Relaxed structures: In0.5Ga0.5As0.9375Sb0.0625/Al0.9375Ga0.0625As0.625Sb0.375 on InP(001)

Each layer is strained to the substrate's lattice, and an alloy is one quasirandom cell.

Bulk Al0.9375Ga0.0625As0.625Sb0.375, strained in its (001) plane (15 Al, 10 As, 1 Ga and 6 Sb atoms), relaxed in r2SCAN+rVV10:
32
Lattice="8.3226 0 0 0 8.3226 0 0 0 11.6248" pbc="T T T"
Al 0 4.287 0.599
Al 4.157 4.152 0.725
Al 0 8.212 0.787
Al 4.158 8.312 0.905
Sb 2.035 4.189 2.245
Sb 6.284 4.19 2.242
As 2.04 8.279 2.24
As 6.279 8.279 2.239
Al 1.956 1.97 3.67
Al 6.363 1.971 3.67
Al 2.073 6.339 3.775
Al 6.25 6.339 3.773
Sb 4.158 2.058 5.138
As 0 6.273 5.145
As 4.162 6.28 5.138
As 0 2.048 5.161
Al 0.002 4.175 6.499
Al 0.001 8.31 6.54
Al 4.162 4.283 6.593
Al 4.162 8.215 6.637
As 2.05 4.205 7.929
As 6.275 4.201 7.929
As 2.05 8.288 7.928
As 6.276 8.289 7.93
Al 2.074 2.069 9.241
Al 6.249 2.069 9.243
Al 6.352 6.261 9.349
Ga 1.983 6.264 9.367
Sb 0.001 2.045 10.846
Sb 4.161 2.027 10.838
Sb 4.163 6.28 10.844
As 8.318 6.295 10.832

A superlattice of the two layers (23 Al, 38 As, 11 Ga, 14 In and 10 Sb atoms), relaxed in r2SCAN:
96
Lattice="8.3226 0 0 0 8.3226 0 0 0 35.1534" pbc="T T T"
In 0.019 4.189 0.683
Ga 4.138 4.268 0.719
In 0.025 8.29 0.792
In 4.139 8.238 0.862
As 6.144 4.193 2.13
As 2.173 4.275 2.218
As 6.266 8.313 2.338
As 2.059 8.215 2.422
In 2.104 2.139 3.768
In 6.21 2.151 3.771
Ga 2.1 6.187 3.789
In 6.226 6.188 3.819
As 0.114 6.125 5.231
As 8.32 2.198 5.312
As 4.049 6.23 5.301
As 4.155 2.086 5.371
Ga 0.041 4.19 6.722
Ga 4.126 4.167 6.682
In 0.035 8.296 6.721
Ga 4.119 8.312 6.685
As 6.222 4.239 7.997
As 2.108 4.146 8.11
As 6.111 8.236 8.105
As 2.208 0.023 8.218
Ga 2.202 6.205 9.478
Ga 6.105 6.194 9.459
Ga 2.131 2.128 9.57
In 6.211 2.117 9.563
Sb 8.311 6.234 10.847
As 0.117 2.096 10.965
As 4.156 6.12 10.967
As 4.059 2.204 11.082
Ga 4.12 4.194 12.533
In 4.129 8.292 12.454
In 0.056 0.046 12.559
In 0.039 4.123 12.6
As 6.223 0.027 13.99
As 6.125 4.143 13.971
As 2.197 4.258 14.101
As 2.126 8.225 14.122
In 6.214 6.254 15.52
In 2.126 2.07 15.576
In 6.198 2.075 15.575
Ga 2.123 6.253 15.566
As 0.091 6.27 16.976
As 0.002 2.047 17.108
As 4.083 6.279 17.074
As 4.162 2.035 17.199
Al 0.023 4.199 18.306
Al 4.144 4.181 18.382
Al 0.019 8.276 18.462
Al 4.147 8.294 18.55
Sb 2.054 4.179 19.935
Sb 6.272 4.199 19.892
As 2.051 8.291 19.908
As 6.274 8.276 19.875
Al 1.975 1.963 21.344
Al 6.347 1.969 21.303
Al 2.068 6.346 21.427
Al 6.256 6.346 21.416
As 8.313 2.046 22.79
Sb 4.169 2.057 22.801
As 4.165 6.283 22.777
As 8.32 6.275 22.789
Al 8.321 4.173 24.128
Al 4.164 4.288 24.231
Al 8.319 8.313 24.171
Al 4.165 8.211 24.278
As 2.045 4.203 25.553
As 6.279 4.201 25.558
As 2.046 8.287 25.552
As 6.278 8.286 25.559
Al 2.068 2.068 26.859
Al 6.252 2.067 26.861
Ga 1.977 6.264 26.987
Al 6.352 6.261 26.969
Sb 4.159 2.024 28.44
Sb 8.321 2.04 28.464
Sb 4.162 6.273 28.452
As 8.313 6.301 28.451
Al 8.316 4.288 29.825
Al 4.159 4.144 29.951
Al 8.316 8.212 30.035
Al 4.158 8.311 30.121
Sb 2.033 4.185 31.453
Sb 6.281 4.179 31.466
As 2.056 8.273 31.46
As 6.256 8.281 31.474
Al 1.963 1.968 32.871
Al 6.348 1.969 32.909
Al 2.091 6.328 32.982
Al 6.224 6.328 32.989
As 0.014 2.025 34.332
As 0 6.291 34.28
Sb 4.136 2.12 34.362
As 4.154 6.217 34.364
